Relaxed structures: Fm-3m Au(110) on I-42d CdGeAs2(110)

4 cells of Au(110) on 1 of CdGeAs2(110), with [1-11] along [1-11]; the film is strained by +2.5% and −3.1% in the plane and +0.2% along its normal. The learned potential PET-MAD placed the film on the substrate, for up to three pairs of terminations. DFT then relaxed up to 6 Å on each side of the interface, with the rest of the substrate held and the rest of the film rigid, and the same atoms of each slab alone.

The interface (22 As, 32 Au, 11 Cd and 11 Ge atoms), relaxed in r2SCAN+rVV10:
76
Lattice="7.0349 0 0 -1.9855 6.7489 0 0 0 48" pbc="T T F"
As 2.595 6.119 7.116
As -0.196 2.528 7.536
Ge 6.551 0.163 8.043
Cd 2.204 3.675 7.99
As -0.9 5.865 9.539
Ge 6.009 3.418 9.648
Cd 1.619 6.717 9.559
As 3.709 2.598 9.836
As 0.17 2.644 11.66
Cd 0.008 0.012 11.797
Ge 2.498 3.364 11.796
As 2.589 5.811 11.878
As 3.58 2.434 13.767
Ge 3.517 0 13.888
Cd -0.993 3.374 13.888
As -0.786 6.002 14.009
As 2.732 6.002 15.875
Ge 0 0 15.995
Cd 2.525 3.374 15.995
As 0.062 2.434 16.116
As -0.93 5.809 17.982
Cd 3.517 0 18.103
Ge -0.993 3.374 18.103
As 3.725 2.628 18.224
As 0.207 2.628 20.089
Cd 0 0 20.21
Ge 2.525 3.374 20.21
As 2.587 5.809 20.331
As 3.58 2.434 22.196
Ge 3.517 0 22.317
Cd -0.993 3.374 22.317
As -0.786 6.002 22.438
As 2.771 5.959 24.279
Ge 0.017 0.026 24.425
Cd 2.464 3.339 24.414
As -0.008 2.455 24.564
As -0.842 5.829 26.383
Ge 5.882 3.41 26.508
Cd 1.688 6.745 26.529
As 3.598 2.611 26.675
Cd 6.996 0.084 28.5
As 0.033 2.723 28.51
Ge 2.434 3.242 28.76
As 2.574 5.692 28.832
Au -0.474 3.673 30.764
Au 4.363 5.352 30.776
Au 4.036 0.244 30.879
Au 1.92 1.958 30.854
Au 6.498 1.142 32.149
Au 4.239 2.803 32.201
Au 1.939 4.473 32.241
Au -0.346 6.158 32.158
Au -0.459 3.667 33.645
Au 4.051 0.3 33.688
Au 1.788 1.951 33.7
Au 4.312 5.351 33.664
Au 6.431 1.136 35.106
Au 4.186 2.834 35.12
Au 1.924 4.514 35.116
Au -0.338 6.189 35.118
Au 4.041 0.297 36.586
Au 1.786 1.985 36.586
Au -0.469 3.672 36.586
Au 4.311 5.359 36.586
Au 6.43 1.138 37.993
Au 4.175 2.825 37.993
Au 1.92 4.512 37.993
Au -0.335 6.199 37.993
Au 4.041 0.291 39.59
Au 1.786 1.979 39.59
Au -0.469 3.666 39.59
Au 4.311 5.353 39.59
Au 6.435 1.133 40.843
Au 4.18 2.821 40.843
Au 1.925 4.508 40.843
Au -0.33 6.195 40.843

The slab of I-42d CdGeAs2(110) alone (22 As, 11 Cd and 11 Ge atoms), relaxed in r2SCAN+rVV10:
44
Lattice="7.0349 0 0 -1.9855 6.7489 0 0 0 35.84" pbc="T T F"
As 2.595 6.119 6.928
As -0.196 2.528 7.347
Cd 2.204 3.675 7.802
Ge 6.551 0.163 7.854
As -0.9 5.865 9.35
Cd 1.619 6.717 9.37
Ge 6.009 3.418 9.459
As 3.709 2.598 9.647
As 0.17 2.644 11.472
Cd 0.008 0.012 11.608
Ge 2.498 3.364 11.607
As 2.589 5.811 11.689
As 3.58 2.434 13.579
Ge 3.517 0 13.7
Cd -0.993 3.374 13.7
As -0.786 6.002 13.82
As 2.732 6.002 15.686
Ge 0 0 15.807
Cd 2.525 3.374 15.807
As 0.062 2.434 15.928
As -0.93 5.809 17.793
Cd 3.517 0 17.914
Ge -0.993 3.374 17.914
As 3.725 2.628 18.035
As 0.207 2.628 19.9
Cd 0 0 20.021
Ge 2.525 3.374 20.021
As 2.587 5.809 20.142
As 3.58 2.434 22.008
Ge 3.517 0 22.128
Cd -0.993 3.374 22.128
As -0.786 6.002 22.249
As 2.726 6.013 24.143
Ge 0.001 0.02 24.217
Cd 2.498 3.37 24.218
As 0.033 2.455 24.358
As -0.925 5.834 26.193
Ge 6.001 3.398 26.358
As 3.691 2.577 26.471
Cd 1.577 6.652 26.479
Cd 6.633 0.237 28.04
Ge 2.257 3.792 27.965
As 0.056 2.857 28.466
As 2.43 5.898 28.927

The strained slab of Fm-3m Au(110) alone (32 Au atoms), relaxed in r2SCAN+rVV10:
32
Lattice="7.0349 0 0 -1.9855 6.7489 0 0 0 23.04" pbc="T T F"
Au 4.046 0.309 6.524
Au 1.789 1.994 6.524
Au -0.467 3.679 6.525
Au 4.315 5.369 6.525
Au 6.434 1.151 7.783
Au 4.178 2.839 7.782
Au 1.923 4.526 7.776
Au -0.33 6.213 7.778
Au 4.041 0.308 9.368
Au 1.788 1.998 9.368
Au -0.466 3.686 9.368
Au 4.312 5.372 9.368
Au 6.432 1.155 10.753
Au 4.177 2.841 10.753
Au 1.922 4.529 10.753
Au -0.333 6.216 10.754
Au 4.041 0.311 12.27
Au 1.786 1.999 12.27
Au -0.469 3.686 12.27
Au 4.31 5.373 12.27
Au 6.43 1.152 13.677
Au 4.175 2.839 13.677
Au 1.92 4.526 13.677
Au -0.335 6.213 13.677
Au 4.041 0.305 15.274
Au 1.786 1.993 15.274
Au -0.469 3.68 15.274
Au 4.311 5.367 15.274
Au 6.434 1.147 16.527
Au 4.179 2.835 16.527
Au 1.924 4.522 16.527
Au -0.331 6.209 16.527
